Relaxed point defects in LiSiGaTeSe3 (P1)

Each is one defect in a periodic cell, named by the atoms that it adds and removes. Nearby atoms may have rearranged, and its site needn't be the most stable one. Unless it was free, the lattice is the bulk crystal's, which may come from another functional.

One Se vacancy (Ga7Li7Se20Si7Te7, charge +2), loosely relaxed in r2SCAN+rVV10:
48
Lattice="-3.1895 -8.6648 5.1828 -9.0647 2.8791 5.186 -5.6231 0.0297 -10.3647" pbc="T T T"
Se -7.05 -1.169 -8.885
Se -7.073 -4.312 -6.41
Se -10.251 -1.132 -6.37
Se -4.261 -1.129 -6.351
Li -8.776 -2.847 -5.128
Si -11.597 0.208 -5.089
Si -5.64 0.183 -5.064
Te -7.104 -7.096 -3.65
Se -10.389 -4.209 -3.692
Te -13.088 -1.298 -3.74
Se -10.354 1.524 -3.701
Te -7.005 -1.34 -3.615
Ga -2.818 0.267 -2.468
Ga -8.859 -5.603 -2.423
Ga -8.834 0.112 -2.446
Ga -14.711 0.164 -2.342
Se -4.175 -1.457 -1.268
Se -10.203 -7.244 -1.221
Se -13.397 -3.997 -1.196
Se -7.476 -4.018 -1.186
Se -10.221 -1.488 -1.238
Li -11.935 -5.813 -0.012
Li -5.98 -5.667 0.038
Li -11.88 -0.013 0.036
Li -5.989 0.046 -0.017
Si -14.794 -2.716 0.09
Si -8.828 -2.696 0.091
Si -3.123 -2.196 0.522
Se -7.592 -7.092 1.459
Se -13.498 -1.423 1.512
Se -7.566 -1.356 1.459
Te -10.103 -4.284 1.638
Te -4.128 -4.136 1.595
Te -10.198 1.48 1.652
Ga -12.301 -3.28 2.365
Ga -6.054 -2.695 2.797
Se -4.612 -6.849 3.93
Se -7.336 -4.407 3.906
Se -7.301 1.418 3.899
Se -10.655 -6.944 3.962
Se -13.445 -4.482 4.059
Li -9.028 -3.063 5.149
Si -11.976 -5.715 5.342
Si -5.965 -5.602 5.298
Se -10.74 -4.255 6.608
Te -7.402 -7.098 6.695
Ga -9.152 -5.596 7.91
Li -12.156 -5.694 10.205

One Se vacancy (Ga7Li7Se20Si7Te7, charge -2), relaxed in r2SCAN+rVV10:
48
Lattice="-3.1895 -8.6648 5.1828 -9.0647 2.8791 5.186 -5.6231 0.0297 -10.3647" pbc="T T T"
Se -7.146 -4.373 -6.609
Se -10.286 -1.141 -6.355
Se -4.343 -1.265 -6.273
Li -8.759 -2.929 -5.266
Li -8.698 -8.527 -5.073
Si -5.653 0.169 -5.064
Si -11.624 0.177 -5.037
Te -6.902 -6.853 -3.692
Se -10.374 -4.234 -3.727
Te -7.098 -1.339 -3.657
Se -10.335 1.536 -3.723
Te -13.014 -1.297 -3.582
Ga -8.77 -5.583 -2.468
Ga -2.842 0.116 -2.459
Ga -14.871 0.198 -2.452
Ga -8.893 0.111 -2.388
Se -4.196 -1.52 -1.265
Se -10.147 -7.193 -1.236
Se -13.416 -4.05 -1.19
Se -7.452 -3.992 -1.189
Se -7.464 1.658 -1.192
Se -10.234 -1.48 -1.123
Li -5.959 -5.844 -0.108
Si -14.515 -2.297 0.041
Li -5.935 -0.051 -0.039
Li -11.862 -5.665 0.06
Si -2.778 -2.696 0.121
Si -8.829 -2.761 0.174
Li -12.353 -0.445 0.342
Se -7.573 -7.145 1.467
Te -4.297 -4.194 1.478
Se -7.544 -1.35 1.466
Se -1.643 -1.239 1.489
Te -10.235 1.46 1.497
Te -10.186 -4.171 1.663
Ga -12.181 -2.318 2.496
Ga -6.03 -2.736 2.741
Se -13.226 -4.337 3.927
Se -4.664 -6.956 3.982
Se -7.365 -4.373 3.969
Se -7.354 1.402 3.987
Se -10.461 -1.116 4.149
Si -12.016 -5.655 5.271
Si -6 -5.634 5.297
Li -9.143 -2.934 5.255
Te -7.434 -7.14 6.696
Se -10.744 -4.339 6.667
Ga -9.164 -5.629 7.981

One Se vacancy (Ga7Li7Se20Si7Te7, charge +1, atomic moments summing to 0.5 μB), relaxed in r2SCAN+rVV10:
48
Lattice="-3.1895 -8.6648 5.1828 -9.0647 2.8791 5.186 -5.6231 0.0297 -10.3647" pbc="T T T"
Se -7.232 -1.172 -8.786
Se -7.056 -4.295 -6.435
Se -10.257 -1.106 -6.394
Se -4.277 -1.126 -6.332
Li -8.807 -8.615 -5.17
Li -8.782 -2.84 -5.191
Si -11.614 0.198 -5.101
Si -5.633 0.201 -5.047
Se -10.377 -4.189 -3.704
Te -13.122 -1.276 -3.745
Se -10.369 1.514 -3.7
Te -7.099 -7.064 -3.64
Te -7.025 -1.337 -3.633
Ga -8.857 -5.571 -2.421
Ga -8.831 0.118 -2.445
Ga -2.854 0.227 -2.407
Ga -14.763 0.253 -2.414
Se -10.187 -7.213 -1.209
Se -13.405 -3.99 -1.184
Se -7.479 -4.001 -1.165
Se -10.222 -1.476 -1.223
Se -4.185 -1.437 -1.24
Li -11.95 -5.814 0.002
Li -5.96 -5.689 0.028
Li -5.935 -0.008 0.036
Si -14.796 -2.686 0.085
Si -8.825 -2.677 0.113
Li -11.884 0.015 0.055
Si -2.785 -2.565 0.169
Se -7.571 -7.089 1.469
Te -4.182 -4.171 1.511
Se -13.504 -1.396 1.523
Se -7.591 -1.342 1.499
Te -10.116 -4.271 1.647
Te -10.193 1.502 1.65
Ga -12.305 -3.249 2.384
Ga -5.987 -2.716 2.721
Se -7.303 -4.373 3.923
Se -7.319 1.47 3.94
Se -10.636 -6.974 3.99
Se -4.614 -6.895 3.982
Se -13.433 -4.508 4.045
Li -9.055 -3.004 5.093
Si -11.955 -5.715 5.349
Si -5.961 -5.605 5.302
Se -10.726 -4.233 6.593
Te -7.398 -7.087 6.724
Ga -9.158 -5.581 7.906

One Se vacancy (Ga7Li7Se20Si7Te7, charge -1, atomic moments summing to 0.6 μB), relaxed in r2SCAN+rVV10:
48
Lattice="-3.1895 -8.6648 5.1828 -9.0647 2.8791 5.186 -5.6231 0.0297 -10.3647" pbc="T T T"
Se -7.005 -4.372 -6.412
Se -10.269 -1.12 -6.376
Se -4.306 -1.268 -6.269
Li -8.754 -2.905 -5.256
Li -8.72 -8.552 -5.105
Si -5.646 0.148 -5.06
Si -11.628 0.187 -5.072
Se -10.354 -4.224 -3.727
Te -13.052 -1.316 -3.673
Se -10.371 1.541 -3.721
Te -6.935 -6.948 -3.639
Te -7.115 -1.321 -3.64
Ga -8.788 -5.598 -2.455
Ga -2.868 0.14 -2.426
Ga -14.82 0.163 -2.428
Ga -8.892 0.157 -2.391
Se -10.144 -7.25 -1.262
Se -13.356 -4.045 -1.16
Se -7.466 -4.014 -1.165
Se -4.244 -1.489 -1.241
Se -10.236 -1.459 -1.146
Li -11.874 -5.775 0.013
Li -5.969 -5.788 0.013
Li -5.954 0.01 -0.015
Si -8.833 -2.73 0.149
Si -2.831 -2.718 0.088
Si -14.439 -2.464 0.221
Li -12.201 -0.308 0.324
Se -1.607 -1.325 1.446
Se -7.598 -7.147 1.48
Se -7.549 -1.354 1.466
Te -10.198 1.538 1.529
Te -10.225 -4.185 1.611
Te -4.233 -4.205 1.561
Ga -12.245 -2.574 2.466
Ga -6.013 -2.726 2.742
Se -7.354 -4.365 3.949
Se -13.338 -4.35 3.938
Se -10.648 -1.152 3.932
Se -10.662 -6.945 3.992
Se -4.666 -6.949 3.995
Se -7.345 1.435 3.954
Li -9.167 -2.889 5.094
Si -11.996 -5.586 5.284
Si -5.995 -5.613 5.299
Se -10.705 -4.25 6.637
Te -7.428 -7.101 6.715
Ga -9.158 -5.578 7.971

One Te vacancy (Ga7Li7Se21Si7Te6, charge +2), relaxed in r2SCAN+rVV10:
48
Lattice="-3.1895 -8.6648 5.1828 -9.0647 2.8791 5.186 -5.6231 0.0297 -10.3647" pbc="T T T"
Se -6.94 -4.44 -6.511
Se -4.283 -1.05 -6.468
Se -10.251 -1.133 -6.358
Li -8.709 -2.888 -5.242
Si -5.604 0.175 -5.056
Si -11.582 0.168 -5.042
Se -10.443 -4.157 -3.758
Te -7.044 -1.34 -3.681
Te -13.029 -1.321 -3.63
Se -10.389 1.524 -3.646
Ga -14.74 0.266 -2.515
Ga -2.875 0.146 -2.404
Ga -8.793 0.159 -2.435
Ga -9.332 -5.277 -2.004
Se -10.228 -7.326 -1.302
Se -7.463 -4.065 -1.204
Se -10.131 -1.472 -1.218
Se -4.246 -1.507 -1.235
Se -13.442 -4.298 -1.061
Si -14.259 -2.434 -0.282
Li -11.842 0.115 -0.073
Li -0.125 -0.1 0.001
Li -5.943 0.015 -0.039
Li -5.962 -5.798 0.076
Si -2.89 -2.754 0.112
Si -8.753 -2.665 0.144
Li -11.862 -5.945 0.165
Se -7.607 -7.12 1.508
Te -10.149 -4.218 1.533
Se -1.707 -1.354 1.499
Se -13.479 -1.335 1.463
Se -7.507 -1.328 1.484
Te -10.173 1.568 1.541
Te -4.246 -4.251 1.595
Ga -11.889 -2.743 2.769
Ga -6.012 -2.739 2.777
Se -7.401 -4.366 3.948
Se -13.353 -4.318 3.884
Se -10.626 -6.9 3.961
Se -4.684 -6.928 4.048
Se -10.553 -1.132 3.986
Se -7.38 1.404 4.039
Si -12.01 -5.601 5.241
Li -9.113 -2.901 5.185
Si -6.086 -5.63 5.311
Se -10.762 -4.242 6.619
Te -7.435 -7.155 6.759
Ga -9.306 -5.714 7.837

One Te vacancy (Ga7Li7Se21Si7Te6, charge -2), relaxed in r2SCAN+rVV10:
48
Lattice="-3.1895 -8.6648 5.1828 -9.0647 2.8791 5.186 -5.6231 0.0297 -10.3647" pbc="T T T"
Se -10.318 -1.063 -6.376
Se -4.344 -1.063 -6.429
Se -7.035 -4.355 -6.311
Li -8.826 -2.912 -5.162
Si -5.72 0.178 -5.052
Si -11.65 0.253 -5.043
Li -8.471 -8.179 -4.68
Se -10.427 -4.251 -3.691
Se -10.339 1.565 -3.703
Te -7.032 -1.389 -3.576
Te -13.014 -1.291 -3.62
Ga -8.638 -6.023 -2.835
Ga -8.817 0.141 -2.464
Ga -2.818 0.171 -2.407
Ga -14.819 0.14 -2.348
Se -7.532 -4.126 -1.263
Se -13.35 -3.978 -1.343
Se -10.165 -1.452 -1.223
Se -4.167 -1.49 -1.237
Se -10.282 -7.253 -1.102
Li -11.949 -5.693 -0.064
Li -5.962 -0.02 -0.093
Li -6.027 -5.685 0.038
Si -8.775 -2.779 0.041
Li -12.009 -0.022 -0.021
Si -2.799 -2.692 0.137
Si -14.934 -3.084 0.222
Se -13.566 -1.47 1.405
Se -7.55 -1.358 1.407
Se -7.582 -7.158 1.498
Te -10.217 -4.205 1.529
Se -1.537 -1.323 1.452
Te -10.19 1.529 1.506
Te -4.233 -4.181 1.572
Ga -11.987 -2.678 2.704
Ga -6.036 -2.694 2.74
Se -7.386 -4.362 3.892
Se -10.654 -6.913 3.957
Se -13.347 -4.299 3.952
Se -10.567 -1.168 4.004
Se -4.632 -6.942 4.063
Se -7.371 1.628 4.118
Li -9.087 -2.904 5.197
Si -12.003 -5.604 5.267
Si -6.011 -5.555 5.297
Te -7.453 -7.14 6.631
Se -10.718 -4.279 6.624
Ga -9.107 -5.612 7.929

One Te vacancy (Ga7Li7Se21Si7Te6, charge +1, atomic moments summing to 0.5 μB), relaxed in r2SCAN+rVV10:
48
Lattice="-3.1895 -8.6648 5.1828 -9.0647 2.8791 5.186 -5.6231 0.0297 -10.3647" pbc="T T T"
Se -6.866 -4.422 -6.493
Se -4.306 -1.067 -6.454
Se -10.23 -1.152 -6.365
Li -8.65 -2.941 -5.293
Si -11.567 0.163 -5.06
Si -5.626 0.164 -5.058
Se -10.399 -4.18 -3.807
Te -7.071 -1.342 -3.672
Te -13.025 -1.296 -3.645
Se -10.394 1.523 -3.647
Ga -14.797 0.246 -2.511
Ga -8.83 0.149 -2.423
Ga -2.888 0.136 -2.422
Ga -9.357 -5.29 -2.015
Se -10.272 -7.316 -1.267
Se -7.503 -4.069 -1.194
Se -10.166 -1.466 -1.18
Se -4.257 -1.503 -1.242
Se -13.402 -4.333 -1.028
Si -13.854 -2.166 -0.564
Li -5.953 0.002 -0.049
Li -5.96 -5.798 0.059
Si -2.886 -2.728 0.111
Li -11.988 0.034 0.067
Li -11.878 -5.89 0.199
Si -8.789 -2.677 0.165
Se -7.619 -7.126 1.496
Se -7.516 -1.33 1.479
Se -1.683 -1.313 1.454
Te -10.19 1.543 1.544
Te -10.17 -4.202 1.584
Te -4.249 -4.231 1.584
Se -13.604 -1.408 1.59
Ga -11.942 -2.698 2.769
Ga -6.016 -2.734 2.773
Se -13.336 -4.334 3.925
Se -10.643 -6.927 3.978
Se -4.697 -6.925 4.002
Se -7.406 -4.356 3.95
Se -10.559 -1.146 4.026
Se -7.341 1.382 3.994
Li -9.176 2.752 5.081
Li -9.122 -2.909 5.232
Si -12.002 -5.613 5.276
Si -6.087 -5.642 5.293
Te -7.452 -7.162 6.713
Se -10.752 -4.262 6.654
Ga -9.225 -5.661 7.898

One Te vacancy (Ga7Li7Se21Si7Te6, charge -1, atomic moments summing to 0.6 μB), relaxed in r2SCAN+rVV10:
48
Lattice="-3.1895 -8.6648 5.1828 -9.0647 2.8791 5.186 -5.6231 0.0297 -10.3647" pbc="T T T"
Se -10.38 -1.09 -6.397
Se -7.148 -4.331 -6.278
Li -8.865 -2.779 -5.181
Si -5.545 0.209 -5.176
Si -11.673 0.212 -5.019
Li -8.744 -8.452 -4.684
Se -10.274 1.567 -3.812
Se -10.364 -4.226 -3.683
Te -6.995 -1.263 -3.733
Te -13.019 -1.357 -3.589
Ga -8.35 -5.641 -2.913
Ga -8.766 0.191 -2.498
Ga -2.813 0.16 -2.38
Ga -14.81 0.075 -2.331
Se -9.882 -7.156 -1.424
Se -7.353 -3.939 -1.269
Se -10.12 -1.423 -1.278
Se -13.308 1.697 -1.278
Se -4.208 -1.453 -1.195
Se -13.574 -3.985 -1.12
Li -11.88 -5.806 -0.332
Li -5.975 -5.715 -0.041
Si -8.768 -2.734 0.028
Li -11.969 -0.089 0.009
Si -2.877 -2.755 0.133
Li -5.945 0.016 0.058
Si -15.079 -2.887 0.372
Se -7.493 -7.142 1.444
Te -10.241 -4.238 1.41
Se -13.597 -1.44 1.511
Se -7.6 -1.363 1.474
Se -1.643 -1.438 1.541
Te -10.193 1.517 1.527
Te -4.295 -4.247 1.571
Ga -11.982 -2.753 2.701
Ga -6.086 -2.751 2.747
Se -13.355 -4.37 3.911
Se -10.609 -6.912 3.98
Se -7.411 -4.404 3.952
Se -10.604 -1.191 3.993
Se -4.638 -6.959 4.13
Se -7.454 1.546 4.157
Li -9.125 -2.922 5.209
Si -12.007 -5.632 5.267
Si -6.015 -5.569 5.355
Se -10.783 -4.27 6.643
Te -7.45 -7.07 6.804
Ga -9.251 -5.597 8.01

One Ga vacancy (Ga6Li7Se21Si7Te7, charge -3), relaxed in r2SCAN+rVV10:
48
Lattice="-3.1895 -8.6648 5.1828 -9.0647 2.8791 5.186 -5.6231 0.0297 -10.3647" pbc="T T T"
Se -7.088 -4.36 -6.514
Se -4.294 -1.154 -6.366
Se -10.27 -1.176 -6.35
Li -8.732 -2.899 -5.207
Si -5.621 0.191 -5.069
Si -11.593 0.163 -5.045
Te -7.162 -7.089 -3.726
Se -10.369 -4.226 -3.721
Te -13.066 -1.329 -3.673
Te -7.017 -1.34 -3.657
Se -10.334 1.511 -3.703
Ga -2.865 0.122 -2.462
Ga -8.818 -5.602 -2.417
Ga -8.792 0.122 -2.41
Ga -14.792 0.201 -2.43
Se -7.426 -4.021 -1.242
Se -10.126 -1.484 -1.203
Se -10.198 -7.165 -1.147
Se -13.455 -4.027 -1.147
Se -4.232 -1.366 -1.144
Li -5.839 -5.849 -0.185
Li -0.052 -0.048 -0.028
Si -2.793 -2.681 0.102
Si -14.759 -2.598 0.15
Li -5.935 0.043 0.065
Li -11.854 -5.579 0.213
Si -8.821 -2.824 0.18
Li -11.938 -0.136 0.157
Se -7.525 -7.113 1.422
Se -7.504 -1.379 1.431
Te -4.286 -4.197 1.488
Se -13.548 -1.44 1.521
Se -1.641 -1.276 1.554
Te -10.134 1.47 1.635
Te -10.276 -3.984 1.692
Ga -6.034 -2.767 2.732
Se -13.222 -4.418 3.871
Se -10.625 -6.999 4.036
Se -4.685 -6.931 3.969
Se -7.391 -4.374 3.974
Se -10.72 -1.084 3.96
Se -7.307 1.393 3.96
Li -9.308 -2.829 5.001
Si -12.077 -5.646 5.245
Si -6.009 -5.616 5.299
Se -10.725 -4.305 6.596
Te -7.409 -7.089 6.771
Ga -9.195 -5.575 7.945

One Ga vacancy (Ga6Li7Se21Si7Te7, charge -2, atomic moments summing to 0.6 μB), relaxed in r2SCAN+rVV10:
48
Lattice="-3.1895 -8.6648 5.1828 -9.0647 2.8791 5.186 -5.6231 0.0297 -10.3647" pbc="T T T"
Li -5.662 0.01 -10.328
Se -7.272 -1.245 -8.765
Se -7 -4.34 -6.391
Se -10.283 -1.157 -6.366
Se -4.29 -1.143 -6.362
Li -8.763 -2.888 -5.204
Si -5.62 0.188 -5.061
Si -11.62 0.154 -5.049
Te -7.11 -7.057 -3.66
Se -10.414 -4.231 -3.742
Te -7.03 -1.341 -3.658
Se -10.369 1.509 -3.695
Te -13.057 -1.342 -3.645
Ga -2.849 0.113 -2.453
Ga -8.874 -5.598 -2.432
Ga -14.772 0.201 -2.429
Ga -8.775 0.169 -2.429
Se -10.156 -1.425 -1.257
Se -13.451 -4.119 -1.205
Se -4.218 -1.404 -1.166
Se -10.211 -7.176 -1.138
Se -7.525 -4.056 -1.144
Li -5.83 -5.849 -0.155
Li -5.963 0.006 0.015
Si -14.651 -2.687 0.141
Si -2.768 -2.671 0.115
Li -11.887 -0.016 0.095
Li -11.929 -5.67 0.172
Si -8.897 -2.733 0.153
Se -7.518 -7.123 1.427
Se -7.545 -1.382 1.449
Te -4.243 -4.197 1.507
Se -13.156 -1.692 1.469
Te -10.108 1.488 1.627
Te -10.591 -3.788 1.661
Ga -6.019 -2.768 2.719
Se -13.222 -4.413 3.872
Se -7.418 -4.346 3.947
Se -10.597 -6.949 3.989
Se -4.69 -6.927 3.978
Se -10.629 -1.038 3.993
Se -7.358 1.38 3.976
Li -9.273 -2.817 5.063
Si -12.052 -5.631 5.242
Si -6.057 -5.627 5.271
Se -10.722 -4.293 6.601
Te -7.429 -7.132 6.732
Ga -9.235 -5.647 7.911

One Si vacancy (Ga7Li7Se21Si6Te7, charge -4), loosely relaxed in r2SCAN+rVV10:
48
Lattice="-3.1895 -8.6648 5.1828 -9.0647 2.8791 5.186 -5.6231 0.0297 -10.3647" pbc="T T T"
Se -4.36 -1.031 -6.404
Se -7.033 -4.205 -6.313
Se -10.253 -1.196 -6.284
Li -8.768 -3.005 -5.123
Si -11.655 0.121 -5.002
Si -5.701 0.179 -5.05
Te -7.093 -6.885 -3.856
Se -10.361 1.507 -3.694
Se -10.507 -4.298 -3.644
Te -7.028 -1.365 -3.562
Te -13.034 -1.27 -3.455
Ga -8.914 -5.862 -2.54
Ga -2.848 0.196 -2.477
Ga -8.837 0.119 -2.437
Ga -14.968 0.236 -2.313
Se -7.58 -4.096 -1.271
Se -4.153 -1.486 -1.304
Se -10.17 -1.46 -1.165
Se -10.352 -7.232 -1.06
Se -13.548 -4.107 -1.039
Li -5.999 -5.778 -0.212
Li -5.955 -0.075 -0.143
Li -17.707 -5.681 -0.004
Li -12.055 -0.008 0.01
Li -12 -5.615 0.06
Si -8.79 -2.774 0.107
Si -2.775 -2.647 0.108
Se -7.586 -7.096 1.438
Te -4.267 -4.19 1.439
Se -13.438 -1.415 1.396
Se -7.497 -1.379 1.422
Se -1.562 -1.207 1.355
Te -10.213 1.554 1.461
Te -10.168 -4.176 1.623
Ga -11.927 -2.487 2.68
Ga -5.983 -2.743 2.753
Se -4.659 -6.893 3.923
Se -13.206 -4.302 3.906
Se -7.312 1.298 3.921
Se -10.642 -6.962 3.981
Se -7.379 -4.339 3.969
Se -10.45 -1.151 4.138
Si -11.941 -5.579 5.289
Si -6.029 -5.649 5.291
Li -9.059 -2.899 5.408
Te -7.468 -7.232 6.577
Se -10.66 -4.362 6.716
Ga -8.993 -5.681 8.06

One Si vacancy (Ga7Li7Se21Si6Te7, charge -3, atomic moments summing to 0.6 μB), loosely relaxed in r2SCAN+rVV10:
48
Lattice="-3.1895 -8.6648 5.1828 -9.0647 2.8791 5.186 -5.6231 0.0297 -10.3647" pbc="T T T"
Se -4.375 -1.095 -6.446
Se -7.281 -4.324 -6.283
Se -10.308 -1.18 -6.272
Si -5.655 0.208 -5.089
Li -8.826 -2.888 -5.047
Si -11.701 0.121 -4.971
Te -6.981 -6.802 -3.978
Se -10.359 1.517 -3.724
Se -10.52 -4.267 -3.635
Te -6.991 -1.315 -3.595
Te -13.039 -1.352 -3.428
Ga -8.826 -5.715 -2.584
Ga -8.818 0.152 -2.459
Ga -2.831 0.181 -2.463
Ga -14.961 0.061 -2.204
Se -7.487 -4.036 -1.289
Se -4.145 -1.475 -1.262
Se -10.231 -7.184 -1.166
Se -10.131 -1.449 -1.197
Se -13.639 -4.084 -1.034
Li -5.944 -5.751 -0.189
Li -5.943 -0.051 -0.108
Li -11.996 -5.619 -0.034
Li -11.996 -0.012 0.002
Li -17.781 -5.706 0.073
Si -8.766 -2.762 0.09
Si -2.781 -2.687 0.124
Se -7.525 -7.099 1.405
Se -13.423 -1.378 1.405
Se -7.496 -1.38 1.429
Te -4.287 -4.209 1.452
Se -1.564 -1.345 1.485
Te -10.198 1.554 1.456
Te -10.168 -4.184 1.568
Ga -11.913 -2.502 2.655
Ga -6.003 -2.759 2.764
Se -13.207 -4.297 3.876
Se -10.627 -6.947 3.969
Se -4.658 -6.914 3.978
Se -7.396 -4.367 3.966
Se -7.376 1.311 3.979
Se -10.454 -1.156 4.117
Si -11.948 -5.578 5.265
Si -6.046 -5.65 5.311
Li -9.077 -2.921 5.365
Te -7.458 -7.226 6.642
Se -10.682 -4.355 6.701
Ga -9.067 -5.693 8.056

One interstitial Se atom (Ga7Li7Se22Si7Te7, charge -2), loosely relaxed in r2SCAN+rVV10:
50
Lattice="-3.1895 -8.6648 5.1828 -9.0647 2.8791 5.186 -5.6231 0.0297 -10.3647" pbc="T T T"
Li -5.72 -0.092 -10.216
Se -7.229 -1.463 -8.668
Se -10.493 -1.197 -6.447
Se -6.885 -4.406 -6.286
Se -4.271 -1.051 -6.275
Li -9.051 -3.146 -5.584
Si -11.713 0.153 -5.046
Si -5.462 0.465 -4.91
Te -7.671 -1.178 -4.295
Se -10.485 -4.194 -3.792
Se -10.548 1.58 -3.685
Te -7.141 -7.095 -3.595
Te -13.025 -1.343 -3.55
Se -5.03 -0.293 -2.764
Ga -8.886 -5.487 -2.477
Ga -8.961 0.111 -2.532
Ga -14.656 0.2 -2.216
Se -7.573 -3.678 -1.543
Se -10.124 -7.118 -1.208
Se -7.487 1.615 -1.23
Se -13.375 -4.169 -1.137
Se -10.355 -1.331 -1.127
Se -4.288 -2.198 -0.761
Li -5.404 -4.703 -0.614
Li -5.846 -0.189 -0.183
Si -8.881 -2.644 -0.004
Li -11.943 -5.888 0.102
Si -14.652 -2.831 0.219
Li -11.988 0.165 0.239
Si -2.747 -3.081 0.498
Se -6.995 -6.496 0.561
Se -7.585 -1.389 1.39
Te -10.113 -4.272 1.454
Se -13.434 -1.465 1.614
Te -10.25 1.71 1.649
Te -4.154 -4.486 2.059
Ga -6.101 -7.916 2.266
Ga -6.169 -2.877 2.688
Ga -11.723 -2.774 2.808
Se -7.512 -4.515 3.944
Se -13.17 -4.302 3.959
Se -7.473 1.375 4.001
Se -4.835 -7.12 4.184
Se -10.387 -1.3 4.209
Si -11.941 -5.684 5.285
Li -8.986 -3.031 5.332
Si -6.131 -5.665 5.355
Se -10.654 -4.349 6.663
Te -7.487 -7.238 6.758
Ga -9.212 -5.743 8.007

One interstitial Se atom (Ga7Li7Se22Si7Te7, charge -1, atomic moments summing to 0.6 μB), loosely relaxed in r2SCAN+rVV10:
50
Lattice="-3.1895 -8.6648 5.1828 -9.0647 2.8791 5.186 -5.6231 0.0297 -10.3647" pbc="T T T"
Li -5.687 -0.076 -10.276
Se -10.422 -1.183 -6.435
Se -6.955 -4.405 -6.331
Se -4.289 -1.118 -6.253
Li -9.019 -3.1 -5.47
Si -11.68 0.155 -5.057
Si -5.471 0.354 -4.864
Te -7.487 -1.32 -4.065
Se -10.489 -4.211 -3.728
Se -10.465 1.547 -3.709
Te -7.145 -7.116 -3.591
Te -13.033 -1.334 -3.581
Se -4.907 -0.18 -2.601
Ga -8.934 0.094 -2.483
Ga -8.932 -5.578 -2.444
Ga -14.702 0.188 -2.267
Se -7.616 -3.774 -1.488
Se -10.143 -7.221 -1.163
Se -7.479 1.635 -1.223
Se -13.394 -4.124 -1.15
Se -10.34 -1.362 -1.122
Li -5.422 -4.836 -0.673
Se -4.524 -2.195 -0.725
Li -11.943 -5.863 0.039
Si -8.892 -2.678 0.039
Li -5.937 -0.109 -0.033
Si -14.709 -2.814 0.193
Li -11.955 0.112 0.22
Si -2.776 -3.003 0.379
Se -7.036 -6.56 0.599
Te -10.14 -4.304 1.472
Se -7.627 -1.403 1.452
Se -13.475 -1.452 1.581
Se -1.624 -1.456 1.612
Te -10.218 1.701 1.632
Te -4.168 -4.446 1.917
Ga -5.954 -7.881 2.264
Ga -6.132 -2.847 2.716
Ga -11.782 -2.786 2.754
Se -7.486 -4.477 3.944
Se -13.206 -4.315 3.935
Se -7.424 1.381 3.974
Se -4.728 -6.995 4.148
Se -10.457 -1.225 4.089
Si -11.937 -5.655 5.271
Si -6.111 -5.636 5.346
Li -9.03 -2.952 5.253
Se -10.652 -4.315 6.631
Te -7.449 -7.212 6.756
Ga -9.194 -5.704 7.976

One interstitial Te atom (Ga7Li7Se21Si7Te8, charge -2), loosely relaxed in r2SCAN+rVV10:
50
Lattice="-3.1895 -8.6648 5.1828 -9.0647 2.8791 5.186 -5.6231 0.0297 -10.3647" pbc="T T T"
Li -5.669 -0.074 -10.189
Se -7.206 -1.443 -8.668
Se -10.501 -1.233 -6.487
Se -6.801 -4.319 -6.278
Li -9.092 -3.249 -5.602
Si -11.697 0.165 -5.094
Si -5.216 0.591 -5.095
Te -7.921 -1.184 -4.342
Se -10.499 -4.191 -3.771
Se -10.572 1.614 -3.727
Te -7.092 -7.027 -3.637
Te -13.013 -1.34 -3.616
Te -5.266 -0.673 -2.912
Ga -8.84 -5.446 -2.509
Ga -9.073 0.106 -2.511
Ga -14.577 0.245 -2.268
Se -7.561 -3.657 -1.499
Se -10.041 -7.13 -1.253
Se -7.526 1.607 -1.267
Se -13.171 1.882 -1.26
Se -13.325 -4.151 -1.157
Se -10.43 -1.356 -1.1
Li -5.404 -4.735 -0.53
Se -4.463 -2.171 -0.512
Li -5.969 -0.104 -0.06
Si -8.924 -2.641 0.016
Li -11.91 -5.937 0.071
Si -14.585 -2.788 0.186
Li -11.981 0.226 0.238
Si -2.763 -3.066 0.541
Se -6.899 -6.489 0.717
Te -10.109 -4.318 1.462
Se -7.681 -1.401 1.461
Se -13.364 -1.459 1.599
Te -10.191 1.691 1.643
Te -4.102 -4.525 2.123
Ga -6.181 -8.089 2.452
Ga -6.184 -2.918 2.672
Ga -11.711 -2.797 2.801
Se -7.515 -4.55 3.972
Se -13.181 -4.274 3.974
Se -7.461 1.399 3.97
Se -4.79 -7.118 4.224
Se -10.444 -1.215 4.174
Li -9.009 -2.976 5.246
Si -11.939 -5.669 5.282
Si -6.119 -5.688 5.379
Se -10.623 -4.327 6.631
Te -7.481 -7.239 6.794
Ga -9.193 -5.704 8

One interstitial Te atom (Ga7Li7Se21Si7Te8, charge -1, atomic moments summing to 0.6 μB), loosely relaxed in r2SCAN+rVV10:
50
Lattice="-3.1895 -8.6648 5.1828 -9.0647 2.8791 5.186 -5.6231 0.0297 -10.3647" pbc="T T T"
Li -5.704 -0.085 -10.228
Se -7.238 -1.428 -8.682
Se -10.419 -1.176 -6.408
Se -6.794 -4.304 -6.285
Li -9.09 -3.375 -5.616
Si -11.685 0.19 -5.041
Te -7.957 -1.266 -4.28
Se -10.522 -4.216 -3.772
Te -7.125 -7.036 -3.671
Se -10.515 1.627 -3.704
Te -12.981 -1.33 -3.568
Te -5.289 -0.594 -2.991
Ga -8.854 -5.457 -2.528
Ga -9.086 0.118 -2.429
Ga -14.597 0.262 -2.296
Se -7.561 -3.687 -1.494
Se -10.061 -7.147 -1.28
Se -13.163 1.895 -1.293
Se -13.348 -4.146 -1.155
Se -7.513 1.587 -1.219
Se -10.395 -1.369 -1.023
Li -5.353 -4.731 -0.599
Se -4.448 -2.162 -0.599
Si -8.379 -8.038 0.005
Li -5.952 -0.137 -0.022
Li -11.896 -5.898 0.051
Si -8.878 -2.675 0.066
Si -14.597 -2.781 0.192
Li -12.021 0.21 0.235
Si -2.776 -3.048 0.503
Se -6.91 -6.428 0.681
Te -10.099 -4.339 1.488
Se -7.616 -1.423 1.505
Se -13.385 -1.455 1.613
Te -10.219 1.678 1.651
Te -4.108 -4.524 2.084
Ga -6.126 -8.045 2.304
Ga -6.111 -2.909 2.729
Ga -11.708 -2.795 2.792
Se -7.511 -4.492 3.984
Se -13.174 -4.292 3.96
Se -7.452 1.385 3.995
Se -4.898 -7.163 4.198
Se -10.443 -1.23 4.179
Si -11.944 -5.665 5.293
Li -9.011 -2.957 5.306
Si -6.169 -5.692 5.378
Se -10.655 -4.319 6.653
Te -7.508 -7.244 6.799
Ga -9.212 -5.702 8.008
